Relaxed point defects in ScSb3Te6 (R-3m)

Each is one defect in a periodic cell, named by the atoms that it adds and removes. Nearby atoms may have rearranged, and its site needn't be the most stable one. Unless it was free, the lattice is the bulk crystal's, which may come from another functional.

Zr in place of one Sb atom (Sb17Sc6Te36Zr, atomic moments summing to 0.5 μB), relaxed in HSE06:
60
Lattice="-4.2428 -2.4496 -10.3865 8.4855 4.8991 -10.3865 12.7283 -7.3487 0" pbc="T T T"
Sc 8.491 -0.007 -19.059
Sb 14.862 -3.725 -18.716
Te 8.468 -2.32 -17.252
Te 6.479 1.115 -17.273
Te 2.019 1.166 -17.229
Te 12.719 -2.442 -17.1
Te 16.974 -4.876 -14.08
Te 14.959 -1.163 -13.964
Te 12.737 -5.018 -13.924
Te 8.387 -4.851 -13.912
Te 6.43 -1.29 -13.873
Te 10.498 -1.16 -13.946
Te 1.998 -1.138 -13.944
Te 8.484 2.298 -13.919
Sb 8.517 -7.394 -12.423
Sb 10.631 -3.679 -12.435
Sb 2.151 -3.634 -12.444
Sb 14.846 -3.639 -12.417
Sb 4.229 0.028 -12.448
Sb 12.731 -0.001 -12.449
Sb 6.386 3.688 -12.431
Zr 6.355 -3.644 -12.229
Sc 8.44 -0.052 -12.174
Sc 12.712 -7.354 -12.149
Te 4.328 -2.489 -10.487
Te 6.362 -6.061 -10.438
Te 10.612 -6.13 -10.39
Te 14.842 -6.119 -10.413
Te 0.003 -2.463 -10.408
Te 8.422 -2.5 -10.432
Te 12.726 -2.45 -10.393
Te 16.971 -2.422 -10.412
Te 6.355 1.213 -10.417
Te 10.586 1.197 -10.417
Te 8.481 4.878 -10.386
Sc 8.479 -4.901 -8.669
Sc 16.972 -4.887 -8.68
Sb 4.228 -4.906 -8.358
Sb 12.727 -4.883 -8.388
Sb -2.168 -1.28 -8.393
Sb 14.832 -1.266 -8.407
Sb 8.491 2.434 -8.406
Sb 6.337 -1.263 -8.345
Sb 2.075 -1.213 -8.332
Sb 10.658 -1.235 -8.33
Te 8.491 -7.206 -6.874
Te 6.471 -3.768 -6.865
Te 14.975 -3.748 -6.887
Te 4.235 0.147 -6.882
Te 10.505 -3.75 -6.841
Te 2.01 -3.736 -6.84
Te -0.003 -0.02 -6.717
Te 8.464 -0.026 -6.721
Te 4.236 -2.429 -3.693
Te 2.218 1.262 -3.568
Te 10.501 -6.039 -3.542
Te 8.603 -2.497 -3.481
Sb 2.102 -1.241 -2.028
Sc 8.488 -4.85 -1.788
Te 6.36 -3.673 -0.023

Zr in place of one Sb atom (Sb17Sc6Te36Zr, charge -1, atomic moments summing to 1.1 μB), relaxed in HSE06:
60
Lattice="-4.2428 -2.4496 -10.3865 8.4855 4.8991 -10.3865 12.7283 -7.3487 0" pbc="T T T"
Sc 8.481 0.001 -19.056
Sb 14.856 -3.737 -18.698
Te 6.478 1.123 -17.269
Te 8.483 -2.293 -17.233
Te 2.024 1.151 -17.218
Te 12.719 -2.443 -17.089
Te 16.978 -4.873 -14.091
Te 12.759 -5.032 -13.925
Te 8.41 -4.859 -13.922
Te 6.391 -1.294 -13.898
Te 14.968 -1.155 -13.939
Te 1.989 -1.123 -13.944
Te 10.493 -1.141 -13.944
Te 8.502 2.275 -13.899
Sb 2.192 -3.65 -12.467
Sb 10.651 -3.67 -12.454
Sb 4.238 0.022 -12.478
Sb 8.51 -7.392 -12.427
Sb 14.852 -3.629 -12.405
Sb 12.732 0 -12.43
Sb 6.395 3.684 -12.432
Sc 8.387 -0.118 -12.183
Sc 12.715 -7.348 -12.143
Zr 6.406 -3.656 -12.146
Te 4.323 -2.484 -10.454
Te 6.354 -6.104 -10.401
Te 10.616 -6.124 -10.394
Te 14.836 -6.117 -10.402
Te 0.007 -2.453 -10.4
Te 8.477 -2.456 -10.401
Te 12.732 -2.44 -10.384
Te 16.976 -2.421 -10.404
Te 6.351 1.215 -10.406
Te 10.593 1.205 -10.406
Te 8.482 4.877 -10.378
Sc 8.451 -4.876 -8.716
Sc 16.975 -4.886 -8.68
Sb 4.235 -4.896 -8.353
Sb 12.723 -4.878 -8.391
Sb -2.169 -1.269 -8.388
Sb 14.834 -1.261 -8.397
Sb 8.498 2.43 -8.408
Sb 6.338 -1.25 -8.317
Sb 2.069 -1.21 -8.33
Sb 10.669 -1.217 -8.294
Te 8.487 -7.175 -6.891
Te 6.469 -3.771 -6.858
Te 14.984 -3.76 -6.89
Te 4.225 0.159 -6.871
Te 10.491 -3.751 -6.846
Te 2.018 -3.732 -6.832
Te -0.007 -0.006 -6.709
Te 8.47 -0.015 -6.69
Te 4.246 -2.438 -3.691
Te 2.216 1.265 -3.563
Te 10.5 -6.027 -3.54
Te 8.625 -2.472 -3.504
Sb 2.111 -1.25 -2.022
Sc 8.515 -4.777 -1.791
Te 6.36 -3.667 -0.017

Mn in place of one Sc atom (MnSb18Sc5Te36, charge +4, atomic moments summing to 3.9 μB), loosely relaxed in r2SCAN+rVV10:
60
Lattice="-4.2428 -2.4496 -10.3865 8.4855 4.8991 -10.3865 12.7283 -7.3487 0" pbc="T T T"
Sc 8.498 -0.02 -19.007
Sb 14.825 -3.704 -18.768
Te 14.701 -6.208 -17.229
Te 8.487 -2.355 -17.154
Te 6.418 1.116 -17.17
Te 12.724 -2.458 -17.03
Te 4.247 2.444 -14.171
Te 8.536 -4.921 -14.15
Te 12.737 -5.038 -13.967
Te 10.553 -1.189 -13.999
Te 2.016 -1.137 -13.976
Te 6.504 -1.15 -14.026
Te 14.975 -1.149 -14.029
Te 8.53 2.315 -14.014
Sb 6.375 -3.655 -12.484
Sb 14.869 -3.668 -12.451
Sb 4.266 0.023 -12.454
Sb 12.754 -0.004 -12.467
Sb 6.39 3.685 -12.45
Sb 8.495 -7.359 -12.448
Sb 10.654 -3.673 -12.41
Sb 2.151 -3.622 -12.443
Sc 12.741 -7.336 -12.092
Sc 8.502 0.005 -12.148
Te 2.127 -6.119 -10.382
Te 6.365 -6.114 -10.389
Te 10.579 -6.137 -10.369
Te -0.007 -2.47 -10.371
Te 8.487 -2.451 -10.376
Te 4.271 -2.442 -10.391
Te 12.742 -2.438 -10.4
Te 16.971 -2.435 -10.436
Te 2.147 1.236 -10.384
Te 6.383 1.223 -10.446
Te 10.625 1.218 -10.384
Te 8.475 4.888 -10.394
Sc 8.477 -4.895 -8.622
Mn 16.944 -4.901 -8.553
Sb 8.447 2.437 -8.374
Sb 4.229 -4.888 -8.341
Sb 12.733 -4.906 -8.322
Sb 14.84 -1.255 -8.325
Sb -2.154 -1.248 -8.274
Sb 2.137 -1.227 -8.332
Sb 6.334 -1.212 -8.326
Sb 10.608 -1.231 -8.323
Te 8.419 -7.245 -6.78
Te 2.009 -3.739 -6.753
Te 6.44 -3.712 -6.776
Te 10.497 -3.742 -6.753
Te 14.917 -3.738 -6.762
Te 4.224 0.13 -6.78
Te -0.004 -0.006 -6.623
Te 8.473 0.01 -6.629
Te 4.262 -2.401 -3.764
Te 10.528 -6.032 -3.632
Te 8.505 -2.536 -3.634
Te 2.245 1.294 -3.606
Sb 2.123 -1.215 -2.067
Sc 8.489 -4.894 -1.773

Mn in place of one Sc atom (MnSb18Sc5Te36, charge +2, atomic moments summing to 3.9 μB), relaxed in r2SCAN+rVV10:
60
Lattice="-4.2428 -2.4496 -10.3865 8.4855 4.8991 -10.3865 12.7283 -7.3487 0" pbc="T T T"
Sc 8.489 0.001 -19.011
Sb 14.831 -3.698 -18.732
Te 8.488 -2.335 -17.184
Te 1.995 1.149 -17.178
Te 6.446 1.137 -17.179
Te 12.71 -2.452 -17.014
Te 4.253 2.441 -14.165
Te 8.535 -4.914 -14.145
Te 12.748 -5.04 -13.988
Te 2.021 -1.15 -13.979
Te 6.494 -1.154 -14.007
Te 10.526 -1.159 -13.994
Te 14.987 -1.15 -14.011
Te 8.49 2.311 -13.982
Sb 6.376 -3.662 -12.457
Sb 12.745 0.009 -12.468
Sb 8.497 -7.359 -12.437
Sb 10.656 -3.664 -12.433
Sb 14.872 -3.683 -12.445
Sb 19.102 -3.666 -12.408
Sb 2.147 -3.643 -12.426
Sb 4.254 0.018 -12.434
Sc 0.004 0.002 -12.136
Sc 8.487 0.006 -12.144
Te 2.124 -6.108 -10.387
Te 6.37 -6.12 -10.375
Te 10.595 -6.126 -10.39
Te -0.02 -2.455 -10.387
Te 4.261 -2.452 -10.399
Te 8.512 -2.461 -10.392
Te 16.962 -2.458 -10.401
Te 21.178 -2.463 -10.392
Te 12.756 -2.431 -10.401
Te 2.133 1.23 -10.405
Te 6.37 1.212 -10.41
Te 10.616 1.22 -10.388
Sc 8.487 -4.897 -8.617
Mn 16.975 -4.884 -8.527
Sb 12.744 -4.9 -8.353
Sb 2.131 -1.212 -8.352
Sb 6.34 -1.214 -8.356
Sb 4.237 -4.894 -8.327
Sb 14.84 -1.25 -8.348
Sb -2.154 -1.25 -8.319
Sb 10.613 -1.24 -8.344
Sb 8.458 2.438 -8.349
Te 8.444 -7.232 -6.791
Te 2.006 -3.725 -6.768
Te 6.454 -3.724 -6.785
Te 10.504 -3.749 -6.772
Te 14.95 -3.731 -6.8
Te 4.244 0.144 -6.819
Te 12.709 -7.352 -6.647
Te 8.481 -0.016 -6.639
Te 4.246 -2.401 -3.77
Te 10.501 -6.054 -3.59
Te 8.498 -2.564 -3.592
Te 2.237 1.291 -3.622
Sb 2.11 -1.212 -2.061
Sc 8.497 -4.904 -1.75

Mn in place of one Sc atom (MnSb18Sc5Te36, atomic moments summing to 3.9 μB), loosely relaxed in r2SCAN+rVV10:
60
Lattice="-4.2428 -2.4496 -10.3865 8.4855 4.8991 -10.3865 12.7283 -7.3487 0" pbc="T T T"
Sc 8.501 0.001 -19.015
Sb 14.866 -3.697 -18.722
Te 8.499 -2.318 -17.197
Te 6.505 1.15 -17.184
Te 2.042 1.178 -17.137
Te 12.718 -2.463 -17.024
Te 8.516 -4.903 -14.134
Te 4.259 2.442 -14.143
Te 12.734 -5.044 -13.98
Te 2.001 -1.152 -13.978
Te 6.484 -1.164 -14.012
Te 10.5 -1.159 -13.995
Te 14.976 -1.152 -14.006
Te 8.477 2.293 -13.98
Sb 12.728 0.002 -12.461
Sb 8.484 -7.363 -12.432
Sb 6.355 -3.662 -12.432
Sb 10.641 -3.666 -12.429
Sb 14.855 -3.68 -12.424
Sb 2.116 -3.649 -12.433
Sb 4.246 0.002 -12.417
Sb 6.368 3.663 -12.398
Sc 12.725 -7.349 -12.152
Sc 8.468 -0.004 -12.15
Te 6.367 -6.12 -10.381
Te 10.596 -6.114 -10.39
Te 14.815 -6.138 -10.427
Te -0.018 -2.459 -10.393
Te 4.242 -2.466 -10.403
Te 8.504 -2.463 -10.396
Te 16.971 -2.454 -10.395
Te 21.196 -2.45 -10.382
Te 12.75 -2.431 -10.404
Te 6.388 1.211 -10.409
Te 10.617 1.219 -10.392
Sc 8.493 -4.888 -8.616
Mn 17.006 -4.852 -8.495
Sb 14.85 -1.263 -8.365
Sb -2.134 -1.249 -8.361
Sb 2.152 -1.199 -8.36
Sb 6.338 -1.207 -8.381
Sb 4.246 -4.887 -8.339
Sb 12.76 -4.886 -8.343
Sb 10.619 -1.232 -8.344
Sb 8.484 2.459 -8.329
Te 8.482 -7.209 -6.811
Te 2.011 -3.727 -6.776
Te 6.465 -3.735 -6.808
Te 10.493 -3.741 -6.774
Te 14.946 -3.72 -6.788
Te 4.256 0.136 -6.822
Te 12.73 -7.34 -6.652
Te 8.473 -0.008 -6.64
Te 4.226 -2.419 -3.784
Te 10.487 -6.058 -3.572
Te 8.487 -2.579 -3.575
Te 2.224 1.284 -3.628
Sb 2.1 -1.224 -2.065
Sc 8.485 -4.915 -1.757
Te 6.365 -3.679 -0.005

Mn in place of one Sc atom (MnSb18Sc5Te36, charge -2, atomic moments summing to 4 μB), relaxed in r2SCAN+rVV10:
60
Lattice="-4.2428 -2.4496 -10.3865 8.4855 4.8991 -10.3865 12.7283 -7.3487 0" pbc="T T T"
Sc 8.497 0.012 -19.003
Sb 14.851 -3.693 -18.733
Te 8.468 -2.285 -17.206
Te 6.501 1.128 -17.192
Te 2.044 1.18 -17.158
Te 12.712 -2.472 -17.019
Te 8.51 -4.897 -14.162
Te 4.259 2.452 -14.136
Te 12.758 -5.07 -13.968
Te 6.481 -1.164 -14.007
Te 14.971 -1.164 -13.995
Te 1.99 -1.128 -13.971
Te 10.486 -1.131 -13.983
Te 8.491 2.288 -13.962
Sb 10.652 -3.664 -12.45
Sb 2.149 -3.648 -12.452
Sb 8.491 -7.357 -12.444
Sb 6.367 -3.673 -12.446
Sb 14.858 -3.679 -12.402
Sb 4.248 0.005 -12.406
Sb 12.731 0.003 -12.447
Sb 6.383 3.681 -12.4
Sc 0.002 -0.004 -12.157
Sc 8.472 -0.006 -12.165
Te 6.368 -6.124 -10.392
Te 10.607 -6.124 -10.396
Te -0.001 -2.454 -10.397
Te 4.245 -2.459 -10.395
Te 8.492 -2.457 -10.402
Te 12.726 -2.447 -10.395
Te 16.972 -2.446 -10.383
Te 2.108 1.215 -10.41
Te 6.395 1.208 -10.407
Te 10.615 1.224 -10.393
Sc 8.498 -4.898 -8.617
Mn 16.974 -4.845 -8.479
Sb 2.143 -1.203 -8.365
Sb 6.315 -1.216 -8.367
Sb 4.247 -4.904 -8.337
Sb 12.757 -4.893 -8.35
Sb 14.823 -1.266 -8.348
Sb -2.152 -1.247 -8.333
Sb 10.603 -1.228 -8.348
Sb 8.472 2.454 -8.349
Te 8.473 -7.183 -6.809
Te 6.498 -3.761 -6.818
Te 14.967 -3.754 -6.789
Te 2.017 -3.723 -6.782
Te 10.502 -3.739 -6.779
Te 4.232 0.173 -6.828
Te 12.724 -7.349 -6.639
Te 8.456 -0.002 -6.638
Te 4.258 -2.434 -3.779
Te 10.467 -6.042 -3.575
Te 8.504 -2.614 -3.587
Te 2.227 1.278 -3.629
Sb 2.117 -1.218 -2.049
Sc 8.478 -4.915 -1.767
Te 6.365 -3.674 -0.007
Te 0.003 0.001 -0.007

Mn in place of one Sc atom (MnSb18Sc5Te36, charge -1, atomic moments summing to 4.6 μB), relaxed in r2SCAN+rVV10:
60
Lattice="-4.2428 -2.4496 -10.3865 8.4855 4.8991 -10.3865 12.7283 -7.3487 0" pbc="T T T"
Sc 8.5 0.007 -19.009
Sb 14.857 -3.696 -18.733
Te 8.49 -2.308 -17.205
Te 6.494 1.158 -17.198
Te 2.042 1.178 -17.148
Te 12.721 -2.471 -17.026
Te 8.5 -4.899 -14.157
Te 4.25 2.45 -14.13
Te 12.731 -5.045 -13.963
Te 1.998 -1.154 -13.97
Te 6.487 -1.159 -14.006
Te 10.49 -1.154 -13.978
Te 14.972 -1.158 -13.999
Te 8.482 2.301 -13.959
Sb 8.485 -7.362 -12.446
Sb 2.135 -3.661 -12.425
Sb 6.359 -3.672 -12.446
Sb 10.624 -3.664 -12.427
Sb 14.85 -3.679 -12.405
Sb 4.242 0 -12.41
Sb 12.728 -0.004 -12.447
Sb 6.369 3.676 -12.387
Sc 0.002 -0.002 -12.155
Sc 8.465 -0.001 -12.154
Te 6.37 -6.122 -10.391
Te 10.603 -6.124 -10.396
Te -0.002 -2.455 -10.395
Te 4.246 -2.457 -10.392
Te 8.49 -2.453 -10.397
Te 12.725 -2.447 -10.394
Te 16.974 -2.444 -10.394
Te 2.101 1.211 -10.413
Te 6.379 1.22 -10.4
Te 10.613 1.226 -10.39
Sc 8.497 -4.89 -8.623
Mn 17.013 -4.861 -8.491
Sb 12.763 -4.887 -8.351
Sb 14.842 -1.264 -8.372
Sb -2.129 -1.234 -8.369
Sb 2.151 -1.204 -8.361
Sb 6.332 -1.215 -8.377
Sb 4.248 -4.9 -8.337
Sb 10.612 -1.227 -8.342
Sb 8.476 2.462 -8.343
Te 8.492 -7.205 -6.82
Te 2.01 -3.731 -6.78
Te 6.487 -3.74 -6.813
Te 10.496 -3.741 -6.777
Te 14.966 -3.737 -6.803
Te 4.247 0.145 -6.823
Te 0.004 0.002 -6.647
Te 8.464 0.001 -6.642
Te 4.25 -2.439 -3.773
Te 10.474 -6.057 -3.577
Te 8.484 -2.59 -3.584
Te 2.229 1.282 -3.629
Sb 2.111 -1.218 -2.053
Sc 8.477 -4.919 -1.762
Te 6.365 -3.672 -0.007
Te 0.003 0 -0.01

Mn in place of one Sc atom (MnSb18Sc5Te36, charge +1, atomic moments summing to 3.3 μB), loosely relaxed in r2SCAN+rVV10:
60
Lattice="-4.2428 -2.4496 -10.3865 8.4855 4.8991 -10.3865 12.7283 -7.3487 0" pbc="T T T"
Sc 8.492 -0.001 -19
Sb 14.839 -3.699 -18.744
Te 8.493 -2.327 -17.186
Te 6.463 1.14 -17.184
Te 2.002 1.157 -17.159
Te 12.714 -2.446 -17.026
Te 4.242 2.441 -14.155
Te 8.537 -4.917 -14.142
Te 12.722 -5.047 -13.985
Te 1.994 -1.151 -13.984
Te 6.498 -1.157 -14.007
Te 10.513 -1.164 -13.978
Te 14.975 -1.147 -14.011
Te 8.493 2.302 -13.971
Sb 6.362 -3.665 -12.453
Sb 12.74 -0.005 -12.454
Sb 8.494 -7.365 -12.444
Sb 10.653 -3.669 -12.412
Sb 14.852 -3.68 -12.444
Sb 2.147 -3.633 -12.42
Sb 4.243 0.008 -12.441
Sb 6.376 3.681 -12.396
Sc 12.713 -7.353 -12.145
Sc 8.485 0.003 -12.149
Te 2.126 -6.118 -10.381
Te 6.369 -6.125 -10.379
Te 10.599 -6.121 -10.378
Te 14.825 -6.136 -10.421
Te -0.005 -2.461 -10.384
Te 4.268 -2.452 -10.402
Te 8.49 -2.455 -10.377
Te 12.744 -2.427 -10.4
Te 16.958 -2.439 -10.413
Te 6.367 1.207 -10.405
Te 10.608 1.226 -10.379
Te 8.458 4.884 -10.387
Sc 8.492 -4.897 -8.608
Mn 16.999 -4.879 -8.545
Sb 12.756 -4.897 -8.352
Sb 14.851 -1.251 -8.358
Sb 2.14 -1.208 -8.361
Sb 6.344 -1.213 -8.355
Sb 8.463 2.453 -8.351
Sb 4.244 -4.877 -8.331
Sb -2.152 -1.251 -8.34
Sb 10.625 -1.237 -8.341
Te 8.459 -7.225 -6.804
Te 2.004 -3.727 -6.769
Te 6.473 -3.73 -6.786
Te 10.503 -3.745 -6.767
Te 14.998 -3.75 -6.809
Te 4.248 0.161 -6.811
Te -0.005 -0.005 -6.658
Te 8.478 -0.008 -6.639
Te 4.253 -2.399 -3.757
Te 10.498 -6.053 -3.59
Te 8.491 -2.565 -3.595
Te 2.226 1.281 -3.635
Sb 2.106 -1.212 -2.055
Sc 8.493 -4.906 -1.769

Mn in place of one Sc atom (MnSb18Sc5Te36, charge +3, atomic moments summing to 3.3 μB), loosely relaxed in r2SCAN+rVV10:
60
Lattice="-4.2428 -2.4496 -10.3865 8.4855 4.8991 -10.3865 12.7283 -7.3487 0" pbc="T T T"
Sc 8.491 -0.007 -19.023
Sb 14.834 -3.704 -18.754
Te 8.492 -2.34 -17.164
Te 6.436 1.136 -17.178
Te 2.008 1.154 -17.208
Te 12.725 -2.467 -17.009
Te 8.529 -4.905 -14.153
Te 4.257 2.444 -14.158
Te 12.759 -5.037 -13.978
Te 6.495 -1.152 -14.022
Te 10.535 -1.165 -14.027
Te 14.99 -1.152 -14.019
Te 2.03 -1.142 -13.968
Te 8.501 2.326 -14.01
Sb 6.38 -3.659 -12.47
Sb 12.745 0.008 -12.495
Sb 8.497 -7.348 -12.447
Sb 10.656 -3.659 -12.441
Sb 14.874 -3.676 -12.438
Sb 2.149 -3.643 -12.432
Sb 4.267 0.012 -12.43
Sb 6.383 3.686 -12.42
Sc 8.495 0.003 -12.151
Sc 0.025 0.013 -12.102
Te 2.119 -6.113 -10.388
Te 6.368 -6.112 -10.382
Te 10.583 -6.131 -10.394
Te -0.031 -2.461 -10.385
Te 8.514 -2.457 -10.393
Te 16.977 -2.46 -10.413
Te 21.191 -2.457 -10.401
Te 4.255 -2.449 -10.396
Te 12.757 -2.431 -10.403
Te 2.164 1.244 -10.377
Te 6.38 1.222 -10.431
Te 10.628 1.218 -10.399
Sc 8.483 -4.892 -8.631
Mn 16.942 -4.911 -8.482
Sb 12.723 -4.88 -8.351
Sb 8.455 2.443 -8.364
Sb 4.229 -4.905 -8.323
Sb 14.834 -1.252 -8.322
Sb -2.156 -1.246 -8.308
Sb 2.136 -1.23 -8.339
Sb 6.336 -1.229 -8.331
Sb 10.604 -1.231 -8.338
Te 8.437 -7.242 -6.791
Te 2.002 -3.736 -6.758
Te 6.452 -3.73 -6.778
Te 10.492 -3.741 -6.768
Te 14.879 -3.725 -6.763
Te 4.227 0.075 -6.779
Te 12.709 -7.342 -6.644
Te 8.477 0 -6.631
Te 4.246 -2.404 -3.785
Te 10.508 -6.04 -3.603
Te 8.5 -2.553 -3.61
Te 2.25 1.3 -3.604
Sb 2.115 -1.22 -2.074
Sc 8.494 -4.897 -1.749

Mn in place of one Sc atom (MnSb18Sc5Te36, atomic moments summing to 4 μB), relaxed in HSE06:
60
Lattice="-4.2428 -2.4496 -10.3865 8.4855 4.8991 -10.3865 12.7283 -7.3487 0" pbc="T T T"
Sc 8.497 0.007 -19.036
Sb 14.855 -3.698 -18.75
Te 8.5 -2.333 -17.254
Te 14.795 -6.154 -17.182
Te 6.477 1.165 -17.24
Te 12.714 -2.459 -17.087
Te 8.519 -4.896 -14.066
Te 4.256 2.443 -14.077
Te 6.467 -1.17 -13.957
Te 14.968 -1.167 -13.95
Te 12.736 -5.02 -13.931
Te 2.02 -1.162 -13.925
Te 10.51 -1.169 -13.947
Te 8.474 2.324 -13.92
Sb 8.497 -7.358 -12.407
Sb 2.127 -3.656 -12.414
Sb 6.362 -3.661 -12.41
Sb 10.641 -3.657 -12.411
Sb 14.858 -3.684 -12.396
Sb 4.246 0.004 -12.398
Sb 12.725 0.001 -12.441
Sb 6.37 3.666 -12.368
Sc -0.004 -0.001 -12.137
Sc 8.472 -0.003 -12.137
Te 6.368 -6.119 -10.383
Te 10.602 -6.116 -10.395
Te 14.822 -6.136 -10.421
Te -0.016 -2.453 -10.397
Te 4.242 -2.46 -10.397
Te 8.51 -2.46 -10.401
Te 16.964 -2.452 -10.397
Te 12.754 -2.435 -10.395
Te 21.196 -2.448 -10.387
Te 6.392 1.205 -10.414
Te 10.615 1.224 -10.393
Sc 8.496 -4.891 -8.643
Mn 17.005 -4.863 -8.501
Sb 4.238 -4.89 -8.358
Sb 12.746 -4.892 -8.367
Sb 14.846 -1.255 -8.384
Sb -2.136 -1.246 -8.387
Sb 2.141 -1.206 -8.378
Sb 6.34 -1.214 -8.398
Sb 10.611 -1.23 -8.365
Sb 8.479 2.451 -8.352
Te 8.473 -7.233 -6.87
Te 6.455 -3.733 -6.865
Te 4.25 0.098 -6.867
Te 2.022 -3.717 -6.825
Te 10.502 -3.731 -6.83
Te 14.924 -3.711 -6.843
Te 12.724 -7.339 -6.717
Te 8.478 -0.012 -6.703
Te 4.232 -2.428 -3.714
Te 2.211 1.274 -3.584
Te 10.511 -6.068 -3.512
Te 8.494 -2.568 -3.521
Sb 2.111 -1.22 -2.046
Sc 8.486 -4.913 -1.736
Te 6.361 -3.675 -0.009

Mn in place of one Sc atom (MnSb18Sc5Te36, charge -1, atomic moments summing to 4.6 μB), relaxed in HSE06:
60
Lattice="-4.2428 -2.4496 -10.3865 8.4855 4.8991 -10.3865 12.7283 -7.3487 0" pbc="T T T"
Sc 8.502 0.005 -19.031
Sb 14.859 -3.695 -18.754
Te 8.488 -2.329 -17.259
Te 6.482 1.17 -17.256
Te 14.8 -6.147 -17.183
Te 12.722 -2.471 -17.098
Te 8.497 -4.896 -14.088
Te 4.254 2.454 -14.058
Te 6.472 -1.169 -13.954
Te 14.96 -1.17 -13.954
Te 12.729 -5.023 -13.914
Te 2.016 -1.165 -13.916
Te 10.509 -1.17 -13.925
Te 8.481 2.32 -13.908
Sb 8.483 -7.357 -12.425
Sb 2.135 -3.664 -12.405
Sb 6.365 -3.67 -12.422
Sb 10.622 -3.668 -12.402
Sb 14.854 -3.68 -12.382
Sb 4.244 0.006 -12.388
Sb 12.733 -0.005 -12.426
Sb 6.369 3.675 -12.363
Sc 0.002 0.001 -12.138
Sc 8.47 -0.002 -12.136
Te 6.368 -6.118 -10.392
Te 10.602 -6.124 -10.397
Te -0.002 -2.455 -10.397
Te 4.245 -2.457 -10.395
Te 8.491 -2.453 -10.397
Te 12.725 -2.449 -10.393
Te 16.973 -2.433 -10.401
Te 2.093 1.209 -10.413
Te 6.392 1.214 -10.407
Te 10.616 1.225 -10.392
Sc 8.497 -4.888 -8.646
Mn 17.006 -4.872 -8.499
Sb 4.246 -4.9 -8.356
Sb 12.754 -4.887 -8.369
Sb 14.838 -1.261 -8.395
Sb -2.134 -1.232 -8.392
Sb 2.15 -1.209 -8.381
Sb 6.332 -1.218 -8.401
Sb 10.608 -1.225 -8.365
Sb 8.474 2.464 -8.361
Te 8.493 -7.217 -6.872
Te 6.472 -3.728 -6.867
Te 4.249 0.091 -6.862
Te 2.023 -3.724 -6.829
Te 10.509 -3.727 -6.831
Te 14.925 -3.713 -6.848
Te 0.003 -0.001 -6.722
Te 8.463 0.003 -6.712
Te 4.253 -2.446 -3.697
Te 2.215 1.274 -3.578
Te 10.492 -6.068 -3.524
Te 8.487 -2.568 -3.532
Sb 2.112 -1.223 -2.032
Sc 8.477 -4.917 -1.747
Te 6.366 -3.671 -0.009
Te 0.004 0.001 -0.013

Mn in place of one Sc atom (MnSb18Sc5Te36, charge +4, atomic moments summing to 4 μB), loosely relaxed in HSE06:
60
Lattice="-4.2428 -2.4496 -10.3865 8.4855 4.8991 -10.3865 12.7283 -7.3487 0" pbc="T T T"
Sc 8.483 -0.008 -19.044
Sb 14.817 -3.705 -18.782
Te 14.75 -6.172 -17.234
Te 8.478 -2.356 -17.223
Te 6.401 1.12 -17.224
Te 12.706 -2.451 -17.095
Te 8.533 -4.907 -14.074
Te 4.251 2.439 -14.102
Te 14.978 -1.162 -13.971
Te 6.495 -1.149 -13.964
Te 8.53 2.337 -13.951
Te 12.749 -5.021 -13.933
Te 10.56 -1.177 -13.942
Te 2.038 -1.134 -13.946
Sb 8.505 -7.362 -12.417
Sb 10.665 -3.658 -12.402
Sb 14.878 -3.675 -12.422
Sb 2.161 -3.621 -12.434
Sb 6.383 -3.646 -12.445
Sb 4.27 0.03 -12.425
Sb 12.768 -0.01 -12.433
Sb 6.39 3.679 -12.42
Sc 12.748 -7.336 -12.089
Sc 8.501 0.011 -12.121
Te 2.132 -6.099 -10.4
Te 6.363 -6.105 -10.394
Te 10.585 -6.133 -10.386
Te -0.008 -2.461 -10.388
Te 8.503 -2.462 -10.395
Te 4.264 -2.44 -10.388
Te 12.75 -2.438 -10.402
Te 16.969 -2.441 -10.427
Te 2.145 1.237 -10.394
Te 6.372 1.211 -10.428
Te 10.626 1.215 -10.391
Te 8.467 4.888 -10.397
Sc 8.473 -4.901 -8.65
Mn 16.946 -4.907 -8.524
Sb 4.22 -4.877 -8.375
Sb 12.726 -4.9 -8.352
Sb 14.823 -1.258 -8.36
Sb 2.129 -1.228 -8.357
Sb 10.606 -1.248 -8.361
Sb 8.432 2.443 -8.388
Sb -2.165 -1.259 -8.32
Sb 6.318 -1.233 -8.344
Te 8.419 -7.261 -6.836
Te 2.007 -3.73 -6.819
Te 6.425 -3.723 -6.822
Te 10.498 -3.747 -6.815
Te 14.873 -3.702 -6.806
Te 4.228 0.062 -6.803
Te 12.712 -7.353 -6.688
Te 8.479 -0.002 -6.7
Te 4.271 -2.411 -3.694
Te 10.548 -6.056 -3.572
Te 8.512 -2.528 -3.571
Te 2.238 1.291 -3.556
Sb 2.134 -1.207 -2.037
Sc 8.504 -4.902 -1.747
